Relaxed surfaces of K2SiMgS4 (Fddd)

Miller indices refer to the conventional cell with roughly a = 5.9 Å, b = 12.9 Å, c = 21.6 Å. A slab's termination, or an adsorbate's site, needn't be the most stable one. Unless it was free, the lattice is the bulk crystal's, which may come from another functional.

A (011) slab (8 K, 4 Mg, 16 S and 4 Si atoms), relaxed in r2SCAN+rVV10 with the first 12 atoms held:
32
Lattice="5.8926 0 0 0 12.6067 0 0 0 25.2057" pbc="T T F"
S 1.249 1.675 10.251
S 3.171 7.979 10.251
S 5.668 5.919 11.499
S 4.644 12.223 11.499
K 4.419 2.953 11.839
K 0 9.256 11.839
K 1.473 0.431 13.367
K 2.946 6.735 13.367
S 1.698 3.768 13.707
S 2.722 10.072 13.707
S 4.195 1.709 14.954
S 0.225 8.012 14.954
K 5.819 3.405 8
K 4.493 9.708 8
S 4.635 0.395 8.12
S 5.677 6.698 8.12
S 3.178 4.612 9.406
S 1.242 10.916 9.406
Mg 2.936 0 9.789
Si 5.891 0 9.803
Mg 1.484 6.304 9.789
Si 4.421 6.304 9.803
Si 2.945 3.384 15.403
Mg 5.882 3.384 15.417
Si 1.475 9.687 15.403
Mg 4.43 9.687 15.417
S 4.188 5.075 15.8
S 0.231 11.379 15.8
S 1.689 2.989 17.085
S 2.731 9.293 17.085
K 1.547 6.282 17.206
K 2.873 12.586 17.206

A (001) slab (4 K, 2 Mg, 8 S and 2 Si atoms), relaxed in r2SCAN+rVV10:
16
Lattice="5.8926 0 0 2.9463 6.5317 0 0 0 23.8997" pbc="T T F"
K 0 0 7.871
S 2.753 2.018 8.055
S 6.086 4.514 8.055
Si 1.473 3.266 9.217
Mg 4.419 3.266 9.3
S 6.141 2.005 10.445
S 2.698 4.527 10.445
K 2.946 0 10.742
K 1.473 3.266 13.158
S 4.171 1.261 13.455
S 4.668 5.271 13.455
Mg 0 0 14.599
Si 2.946 0 14.682
S 1.666 1.248 15.845
S 7.173 5.283 15.845
K 4.419 3.266 16.029

A (133) slab (16 K, 8 Mg, 32 S and 8 Si atoms), relaxed in r2SCAN+rVV10 with the first 20 atoms held:
64
Lattice="10.9904 0 0 -3.8818 11.9942 0 0 0 29.2231" pbc="T T F"
S 0.989 5.184 12.35
Si -0.756 6.381 12.644
Si 0 0 13.431
S 9.246 1.196 13.724
K 5.495 1.325 14.077
S 1.745 0.968 14.192
Mg 7.865 5.614 14.218
K -0.756 9.902 14.359
S 2.633 10.142 14.484
S 6.845 10.148 14.472
S -1.02 6.699 14.739
S 5.759 6.693 14.751
K 2.37 6.939 14.864
S 3.751 3.878 15.031
Mg 4.739 11.227 15.005
K 0 3.521 15.147
S 7.24 3.65 15.499
Si 5.495 4.847 15.792
Si 2.37 10.46 16.579
S 0.625 11.657 16.873
S 4.563 0.45 7.984
K 3.74 4.65 7.982
Mg 2.94 11.849 8.5
S 2.104 7.337 8.649
S 4.45 10.059 8.719
K -0.247 9.622 8.935
S 5.61 6.816 9.015
Si 3.991 8.059 9.42
Si 4.815 1.198 9.987
S 6.887 1.753 10.058
S 3.41 2.713 10.494
K 9.883 2.806 11.026
Mg 1.597 7.163 11.011
S -3.595 11.764 11.319
K 7.059 8.467 11.45
S 0.606 11.615 11.396
S 3.743 8.099 11.58
S -0.494 8.249 11.684
K 3.935 11.125 11.676
Mg 2.415 0.876 11.824
K 5.016 5.163 11.832
S 8.455 5.437 11.9
S 4.149 11.404 17.323
Mg 3.08 3.97 17.399
K -3.403 11.678 17.392
K 8.669 5.716 17.547
S 2.108 8.592 17.539
S -2.129 8.742 17.643
S 1.007 5.226 17.827
K 5.545 8.374 17.773
S 5.209 5.077 17.904
K 6.602 2.041 18.197
Mg 0.016 9.678 18.212
S 2.086 2.134 18.729
S 9.598 3.094 19.165
Si 0.681 3.649 19.236
Si -2.378 8.782 19.803
S 6.994 10.025 20.208
K 1.861 7.219 20.288
S 8.154 6.782 20.505
S -0.491 9.504 20.575
Mg -1.327 4.992 20.723
K 1.755 0.197 21.241
S 0.933 4.397 21.239

A (122) slab (24 K, 12 Mg, 48 S and 12 Si atoms), relaxed in r2SCAN+rVV10 with the first 34 atoms held:
96
Lattice="12.6067 0 0 -5.8384 16.2399 0 0 0 27.6276" pbc="T T F"
K 0.034 11.654 11.739
K 0.431 5.655 11.834
S 8.012 7.653 12.127
S 3.768 5.725 12.235
Si 0 0 12.293
Mg 3.384 8.12 12.293
S -0.384 2.069 12.661
K 2.953 2.465 12.753
K 6.735 4.585 12.848
S -1.244 8.261 12.769
S 5.093 15.03 12.832
S 10.072 4.982 12.94
Si 9.687 7.051 13.307
Mg 0.465 15.171 13.307
S 5.919 1.325 13.365
S -4.163 15.638 13.473
K 9.256 1.396 13.766
K 3.815 11.636 13.861
S -1.21 13.635 14.154
Si 3.384 5.982 14.321
S 7.152 11.707 14.263
Mg 6.768 14.102 14.321
S 3 8.05 14.688
K 6.337 8.447 14.78
S 2.14 14.243 14.796
S 1.709 4.772 14.859
K -2.488 10.567 14.875
S 0.849 10.964 14.967
Mg 9.687 4.913 15.334
Si 0.465 13.033 15.334
S 9.303 7.307 15.392
S 5.06 5.38 15.5
K 0.034 7.378 15.793
K 0.431 1.378 15.888
K 0.185 9.703 7.957
S 4.112 9.396 8.084
Mg 5.413 11.412 8.249
S 7.695 11.957 8.262
S -0.091 6.418 8.379
S -1.417 12.323 8.43
S 11.02 3.18 8.63
Si 0.023 4.445 8.677
S 6.345 5.413 8.831
K 3.406 6.259 8.833
S -2.78 9.128 8.86
K 6.851 8.318 9.124
Si -3.031 11.257 9.145
Mg 6.275 3.227 9.366
S 1.704 3.605 9.518
K 9.308 5.689 9.625
S 3.705 12.268 9.787
Si 3.63 10.14 10.046
K 3.695 15.513 9.981
S 4.622 1.66 10.132
Mg -0.078 2.032 10.21
K -2.442 14.775 10.209
S -5.552 15.923 10.193
S 8.01 2.095 10.679
S 1.831 9.24 10.731
S 0.751 15.128 10.94
K 6.64 12.669 11.201
Si 6.282 0.978 11.263
Mg -2.92 9.194 11.258
S -3.151 11.569 11.295
S 5.12 9.64 11.495
S 7.952 3.392 16.133
S 3.616 1.464 16.332
K 6.432 0.363 16.426
Mg 3.385 3.839 16.369
Si 6.79 12.055 16.365
S 6.482 14.144 16.687
S 11.241 3.793 16.897
S 5.061 10.937 16.948
Mg 0.543 11 17.418
S 0.178 13.35 17.435
K -2.931 14.497 17.419
S 8.45 11.373 17.495
Si 9.441 2.893 17.581
K 3.538 13.76 17.646
S 9.367 0.764 17.841
K 3.763 7.344 18.002
S -1.239 9.428 18.11
Mg 6.797 9.805 18.261
Si 3.496 1.775 18.483
K 6.221 4.714 18.504
S 3.245 3.905 18.768
K 9.665 6.773 18.794
S 6.727 7.619 18.796
Si 0.442 8.588 18.951
S 2.051 9.853 18.997
S 1.882 0.71 19.198
S 0.556 6.615 19.249
S 5.377 1.076 19.365
Mg 7.659 1.621 19.379
S 8.96 3.637 19.543
K 0.28 3.33 19.671

A (111) slab (8 K, 4 Mg, 16 S and 4 Si atoms), relaxed in r2SCAN+rVV10 with the first 12 atoms held:
32
Lattice="7.1655 0 0 1.2115 11.1121 0 0 0 25.6281" pbc="T T F"
S 5.516 1.017 10.928
K 7.165 3.801 10.977
Mg 3.583 5.231 11.333
S 1.834 9.545 11.34
S 1.749 6.15 12.628
Mg 7.165 10.463 12.636
K 2.371 0.781 12.992
S 4.02 3.565 13.041
S 5.332 9.044 13.349
Si 2.371 4.582 13.939
S 0.722 3.263 14.255
K 5.954 6.013 14.295
S 6.466 4.809 7.661
K 4.506 1.82 8.036
S 7.561 10.243 8.191
S 3.112 4.689 8.94
Si 5.023 5.439 8.87
K 1.082 7.388 9.109
S 1.623 1.314 9.708
K 4.733 9.823 9.927
Si 8.373 11.11 9.919
S 5.45 6.626 10.523
K 2.651 8.565 14.481
S 7.43 11.106 14.995
Si 6.222 9.383 15.323
S 3.042 5.331 15.82
S 7.519 7.823 16.011
K 4.857 2.598 16.163
Mg 0.833 4.71 16.452
S 4.686 9.373 16.798
Mg 5.728 7.239 17.456
S 6.128 4.936 17.801

A (153) slab (20 K, 10 Mg, 40 S and 10 Si atoms), relaxed in r2SCAN+rVV10 with the first 34 atoms held:
80
Lattice="13.9424 0 0 4.6033 13.1324 0 0 0 29.0748" pbc="T T F"
S 11.714 12.388 12.228
S 16.538 10.98 12.313
Si 3.236 2.329 12.554
S 3.096 0.21 12.775
S 8.194 7.112 12.968
K 13.649 9.706 13.019
Mg 4.603 9.884 13.121
S 4.748 7.463 13.169
K 9.501 10.061 13.223
K 10.413 4.128 13.586
S 15.165 6.727 13.639
Mg 15.31 4.306 13.687
K 6.265 4.484 13.789
S 11.72 7.078 13.84
S 12.214 0.848 14.033
Si 16.678 11.861 14.254
S 3.375 3.209 14.495
S 8.199 1.801 14.58
Si 13.442 6.283 14.821
S 13.303 4.163 15.042
S 4.458 11.065 15.234
K 5.31 0.527 15.286
Mg 10.207 0.705 15.387
S 14.955 11.416 15.436
K 1.162 0.882 15.489
K 6.677 8.082 15.852
S 11.429 10.68 15.906
Mg 11.575 8.259 15.954
K 16.472 8.437 16.056
S 7.984 11.031 16.107
S 8.479 4.801 16.3
Si 8.339 2.682 16.521
S 4.464 5.755 16.846
S 13.582 7.163 16.762
S 9.104 2.872 7.611
Mg 9.854 0.847 8.592
K 6.34 2.354 8.712
S 10.093 12.389 9.218
K 8.667 9.434 9.284
S 13.663 11.877 9.332
Si 9.921 3.546 9.48
S 10.431 5.599 9.467
S 11.494 2.123 9.874
S 6.414 6.934 10.045
Si 11.757 11.496 10.262
S 11.519 9.425 10.514
Mg 8.421 5.8 10.85
K 3.641 5.634 10.93
K 12.889 6.66 10.909
S 8.442 3.35 11.037
K 13.973 0.388 11.329
Mg 5.115 0.306 11.373
S 4.993 2.767 11.451
S 1.533 3.182 11.567
S 6.619 10.001 11.764
K 9.802 0.508 11.957
Si 6.481 7.883 11.958
K 1.773 4.503 17.117
Si 9.697 10.26 17.117
S 9.559 8.143 17.311
S 10.042 1.828 17.508
S 6.582 2.244 17.623
K 11.544 4.623 17.746
Mg 6.459 4.705 17.702
S 3.133 1.661 18.038
K 12.537 12.509 18.145
K 17.231 11.483 18.165
Mg 7.757 12.344 18.225
S 4.659 8.718 18.561
Si 4.421 6.647 18.813
S 9.764 11.209 19.03
S 14.023 2.887 19.2
Si 1.654 1.464 19.595
S 5.747 12.544 19.608
S 2.514 6.266 19.743
K 7.511 8.709 19.791
S 6.085 5.754 19.857
K 5.234 2.657 20.363
Mg 1.72 4.164 20.483
S 2.471 2.139 21.464

A (153) slab (32 K, 16 Mg, 64 S and 16 Si atoms), relaxed in r2SCAN+rVV10 with the first 32 atoms held:
128
Lattice="13.9424 0 0 4.6033 13.1324 0 0 0 35.8746" pbc="T T F"
K 6.677 8.082 15.852
S 11.429 10.68 15.906
Mg 11.575 8.259 15.954
K 16.472 8.437 16.056
S 7.984 11.031 16.107
S 8.479 4.801 16.3
Si 8.339 2.682 16.521
S 4.464 5.755 16.846
S 13.582 7.163 16.762
Si 9.707 10.236 17.087
S 9.567 8.117 17.308
S 10.062 1.886 17.501
K 1.574 4.481 17.552
S 6.616 2.237 17.702
Mg 6.471 4.658 17.654
K 11.368 4.836 17.756
K 16.884 12.035 18.119
S 3.09 1.501 18.172
Mg 7.839 12.213 18.221
K 12.736 12.391 18.322
S 13.588 1.853 18.374
S 4.743 8.755 18.566
Si 4.603 6.635 18.787
S 9.846 11.116 19.028
S 14.671 9.708 19.113
Si 1.368 1.057 19.354
S 5.831 12.07 19.575
S 6.326 5.84 19.768
K 11.781 8.434 19.819
Mg 16.678 8.612 19.921
S 2.881 6.191 19.969
K 7.633 8.789 20.022
S 9.019 2.569 7.541
Mg 9.717 0.583 8.64
K 6.215 2.341 8.655
K 8.554 9.415 9.122
S 10.047 12.345 9.153
S 10.4 5.353 9.301
Si 9.842 3.314 9.384
S 13.581 11.661 9.544
S 11.378 1.887 9.849
S 6.404 6.862 9.911
Si 11.589 11.374 10.299
S 11.307 9.306 10.496
Mg 8.375 5.617 10.638
S 8.346 3.188 10.93
K 3.615 5.626 10.882
K 12.74 6.568 10.898
Mg 4.928 0.235 11.297
K 13.816 0.514 11.287
S 4.894 2.704 11.431
S 1.438 3.293 11.455
S 6.775 9.857 11.719
Si 6.566 7.739 11.859
K 9.65 0.421 12.067
S 16.612 11.009 12.24
S 11.442 12.246 12.284
Si 3.068 2.32 12.452
S 2.829 0.209 12.567
S 8.262 6.831 12.788
K 13.595 9.825 12.87
Mg 4.694 9.849 12.963
S 4.844 7.398 13.096
K 9.575 9.779 13.209
K 10.257 4.213 13.557
Mg 15.212 4.336 13.624
S 15.093 6.775 13.567
K 6.199 4.418 13.831
S 11.667 7.115 13.849
S 12.285 0.818 14.104
Si 16.735 11.812 14.21
S 3.218 3.138 14.429
S 8.232 1.78 14.594
Si 13.405 6.316 14.801
S 13.225 4.202 14.998
K 5.328 0.451 15.097
S 4.487 10.947 15.165
Mg 10.267 0.696 15.433
S 14.971 11.4 15.354
K 1.229 0.745 15.48
K 8.478 2.994 20.394
Mg 13.382 3.043 20.441
S 13.282 5.471 20.52
S 9.823 5.924 20.709
K 4.379 3.288 20.777
S 15.027 12.669 20.876
Si 14.848 10.556 21.074
S 1.475 1.959 21.281
S 6.488 0.601 21.446
Si 11.517 5.059 21.665
S 11.364 2.921 21.771
S 16.586 9.756 22.025
K 8.111 12.453 22.044
S 13.16 10.097 22.307
Mg 13.04 12.535 22.251
K 17.996 12.659 22.317
K 4.735 7.092 22.665
S 9.466 9.473 22.779
Mg 9.616 7.022 22.912
K 14.657 7.046 23.005
S 6.048 10.04 23.087
S 6.877 3.53 23.307
Si 6.639 1.418 23.423
S 2.868 4.625 23.591
S 11.641 5.862 23.634
K 13.999 3.318 23.808
Si 7.744 9.132 24.016
S 7.535 7.015 24.156
S 8.268 0.446 24.419
S 4.812 1.035 24.444
K 9.833 3.225 24.587
Mg 4.779 3.504 24.578
S 1.361 0.551 24.944
K 15.513 10.304 24.976
K 10.695 11.245 24.993
Mg 5.935 11.254 25.237
S 3.003 7.565 25.379
Si 2.721 5.497 25.575
S 12.271 1.852 26.025
S 7.906 10.009 25.963
S 14.672 5.211 26.331
Si 13.807 0.425 26.491
S 17.853 11.518 26.574
S 4.263 4.526 26.722
K 5.756 7.456 26.752
K 3.492 1.398 27.22
Mg 13.932 3.156 27.235
S 0.688 1.17 28.333

A (121) slab (20 K, 10 Mg, 40 S and 10 Si atoms), relaxed in r2SCAN+rVV10 with the first 32 atoms held:
80
Lattice="11.1779 0 0 -3.1064 17.3174 0 0 0 26.2797" pbc="T T F"
K 5.846 3.054 11.289
K -2.073 16.042 11.289
S 7.358 10.167 11.411
S 0.874 14.781 11.738
S 3.322 0.924 11.919
S 4.868 6.254 11.89
Si 9.625 3.732 12.068
Mg 3.259 8.061 12.068
Mg 8.072 12.39 12.068
Si 1.706 16.72 12.068
S -0.063 2.209 12.217
S 6.463 14.197 12.246
S -0.721 5.671 12.398
S 3.973 10.284 12.725
K 8.591 0.08 12.847
K 2.225 4.409 12.847
K -1.296 9.249 13.433
K 3.516 13.578 13.433
S 8.134 3.374 13.555
S 1.65 7.988 13.882
S 2.538 16.779 14.034
S 0.992 11.449 14.063
Mg 4.036 1.268 14.212
Mg 8.848 5.597 14.212
Si 2.483 9.927 14.212
Si 7.295 14.256 14.212
S 7.239 7.404 14.39
S 8.785 12.734 14.361
S 8.127 16.195 14.542
S 4.75 3.491 14.869
K 6.261 10.604 14.991
K -0.104 14.934 14.991
S 7.305 10.726 7.919
S 0.798 2.092 7.967
S -1.196 16.007 7.994
Si 0.505 0.08 8.231
Mg 7.469 8.371 8.185
S 5.917 6.614 8.551
K 3.791 1.371 8.685
K 6.595 13.754 8.706
S 6.803 16.987 9.224
K 0.399 5.848 9.284
S -1.551 8.711 9.312
S 3.644 12.969 9.292
S 3.321 4.413 9.464
K 4.744 10.238 9.559
S 2.741 7.856 9.717
Si 8.538 10.543 9.667
Mg 10.383 2.015 9.845
Si 4.202 6.268 9.835
Mg 2.593 14.823 9.986
S 8.784 3.757 10.105
S -1.626 12.357 10.088
S 3.164 17.108 10.547
K 1.316 11.335 10.579
K 7.734 6.881 11.207
K 4.373 6.777 15.073
K -0.387 2.324 15.7
S 5.837 13.867 15.732
S 2.555 1.301 16.192
S 3.324 9.901 16.175
Mg 6.408 16.153 16.294
Si 7.906 7.39 16.445
Mg 1.725 11.643 16.435
Si 3.569 3.115 16.613
S 9.366 5.802 16.562
K 7.363 3.42 16.721
S 8.787 9.245 16.816
S 8.464 0.689 16.987
S 2.48 4.947 16.968
K 0.53 7.81 16.996
S 2.198 13.989 17.055
K 8.316 12.287 17.595
K 2.406 17.221 17.573
S 6.19 7.044 17.729
Si 0.425 13.578 18.048
Mg 4.638 5.287 18.094
S 0.131 11.566 18.313
S -0.981 14.969 18.286
S 4.802 2.932 18.361

A (101) slab (16 K, 8 Mg, 32 S and 8 Si atoms), relaxed in r2SCAN+rVV10 with the first 20 atoms held:
64
Lattice="11.1779 0 0 0 13.0634 0 0 0 27.1299" pbc="T T F"
Mg 8.848 0 12.144
Mg 3.259 3.266 12.144
Si 8.848 6.532 12.144
Si 3.259 9.798 12.144
S 7.358 5.286 13.031
S 1.769 11.044 13.031
K 1.449 6.532 13.176
K 7.038 9.798 13.176
S 7.239 1.246 13.464
S 1.65 2.02 13.464
S 9.68 7.778 13.666
S 4.091 8.551 13.666
K 4.293 0 13.954
K 9.882 3.266 13.954
S 3.973 4.512 14.099
S 9.562 11.817 14.099
Si 8.072 0 14.986
Si 2.483 3.266 14.986
Mg 8.072 6.532 14.986
Mg 2.483 9.798 14.986
S 9.368 1.169 7.836
S 3.779 2.097 7.836
K 6.348 0.294 8.22
K 0.759 2.972 8.22
S 6.116 4.58 8.746
S 0.528 11.75 8.746
Si 4.432 3.307 9.381
Si 10.021 13.022 9.381
Mg 7.922 5.841 9.606
Mg 2.333 10.488 9.606
S 2.803 4.505 10.148
S 8.392 11.824 10.148
K 2.415 0.537 10.508
K 8.004 2.729 10.508
S 7.831 7.888 10.772
S 2.242 8.442 10.772
S 10.041 5.314 10.871
S 4.452 11.015 10.871
S 10.656 1.182 11.043
S 5.067 2.084 11.043
K 4.896 6.565 11.244
K 10.485 9.764 11.244
K 0.846 0.034 15.886
K 6.435 3.232 15.886
S 6.263 7.714 16.087
S 0.674 8.616 16.087
S 1.29 4.483 16.258
S 6.879 11.846 16.258
S 9.089 1.356 16.358
S 3.5 1.91 16.358
K 3.327 7.068 16.622
K 8.916 9.261 16.622
S 8.528 5.292 16.982
S 2.939 11.037 16.982
Mg 3.409 3.957 17.523
Mg 8.998 12.373 17.523
Si 6.898 6.49 17.749
Si 1.309 9.839 17.749
S 5.214 5.218 18.384
S 10.803 11.111 18.384
K 10.572 6.825 18.91
K 4.983 9.504 18.91
S 7.552 7.701 19.294
S 1.963 8.628 19.294

A (111) slab (8 K, 4 Mg, 16 S and 4 Si atoms), relaxed in r2SCAN+rVV10 with the first 12 atoms held:
32
Lattice="7.1655 0 0 1.2115 11.1121 0 0 0 24.6964" pbc="T T F"
Si 0 0 10.394
S 5.417 6.65 10.983
S 5.516 1.017 11.292
K 7.165 3.801 11.34
Mg 3.583 5.231 11.697
S 1.834 9.545 11.704
S 1.749 6.15 12.992
Mg 7.165 10.463 13
K 2.371 0.781 13.356
S 4.02 3.565 13.405
S 5.332 9.044 13.713
Si 2.371 4.582 14.303
S 5.979 5.07 7.955
S 3.92 7.948 8.046
K 4.53 2.351 8.386
Mg 2.689 9.939 8.358
S 7.523 10.286 8.576
Si 4.563 6.092 9.045
K 0.829 7.106 9.121
S 2.876 4.812 9.46
S 1.795 0.947 9.725
K 4.987 9.545 10.618
K 5.761 6.149 14.078
S 0.576 3.635 14.971
S 7.872 10.883 15.237
K 2.753 8.589 15.575
Si 6.185 9.602 15.652
S 3.226 5.408 16.12
K 5.007 2.232 16.311
Mg 0.894 5.755 16.338
S 6.828 7.746 16.651
S 4.769 10.624 16.742

A (155) slab (20 K, 10 Mg, 40 S and 10 Si atoms), relaxed in r2SCAN+rVV10 with the first 30 atoms held:
80
Lattice="12.6067 0 0 3.3842 15.7553 0 0 0 26.146" pbc="T T F"
Mg 3.384 7.491 11.245
S 3.768 2.969 11.337
K 13.038 2.639 11.575
S 10.072 3.927 11.7
S 8.012 7.544 11.738
Si 9.687 8.868 11.767
K 6.337 15.097 11.959
K 6.735 4.016 12.098
Si 3.384 10.246 12.289
S 5.06 11.57 12.319
S 15.607 15.187 12.356
K 9.256 0.72 12.481
S 5.919 0.389 12.72
Mg 9.687 11.623 12.812
S 11.363 13.367 13.001
S 14.315 11.256 13.145
Mg 3.384 13 13.334
S 3.768 8.479 13.427
K 13.038 8.148 13.665
S 10.072 9.436 13.79
S 8.012 13.054 13.827
Si 9.687 14.378 13.857
K 2.953 4.852 14.048
K 6.735 9.526 14.187
Si 0 0 14.379
S 1.675 1.324 14.408
S 12.223 4.941 14.446
K 9.256 6.229 14.571
S 5.919 5.899 14.809
Mg 6.303 1.377 14.901
K 6.36 4.155 8.022
S 4.983 0.404 8.131
S 3.04 4.165 8.164
K 12.61 5.265 8.419
S 9.347 5.085 8.536
Si 6.789 14.923 8.566
Mg 9.882 0.398 8.884
S 11.412 2.273 8.894
S 6.969 12.965 8.911
S 1.681 0.194 9.042
Mg 3.366 2 9.112
S 13.152 13.905 9.178
S 8.076 1.946 9.592
K 3.486 13.128 9.615
Si 9.719 3.311 9.672
K 6.367 9.746 9.989
K 10.176 14.188 9.959
Si 3.401 4.744 10.194
S 5.084 6.044 10.289
S 3.026 9.685 10.257
K 12.633 11.046 10.384
S 9.314 10.654 10.648
Mg 9.704 6.13 10.692
S 1.716 5.738 11.049
S 11.378 7.858 10.956
S 7.972 3.13 15.097
S 10.916 1.01 15.19
Mg 12.591 2.739 15.454
S 3.757 13.969 15.498
K 13.045 13.578 15.762
S 4.603 2.824 15.857
S 10.046 14.939 15.889
Si 6.286 4.124 15.952
K 2.896 10.436 16.187
K 6.704 14.877 16.157
Si 12.575 5.557 16.474
K 9.585 11.495 16.531
S 1.612 6.922 16.554
Mg 6.322 6.868 17.034
S 12.527 10.719 16.968
S 8.006 8.674 17.104
S 6.103 11.658 17.235
S 10.882 6.595 17.252
Mg 12.412 8.47 17.262
S 12.947 3.783 17.61
Si 6.282 9.7 17.58
K 9.685 3.603 17.727
S 6.648 4.703 17.982
S 4.704 8.464 18.015
K 3.328 4.713 18.124
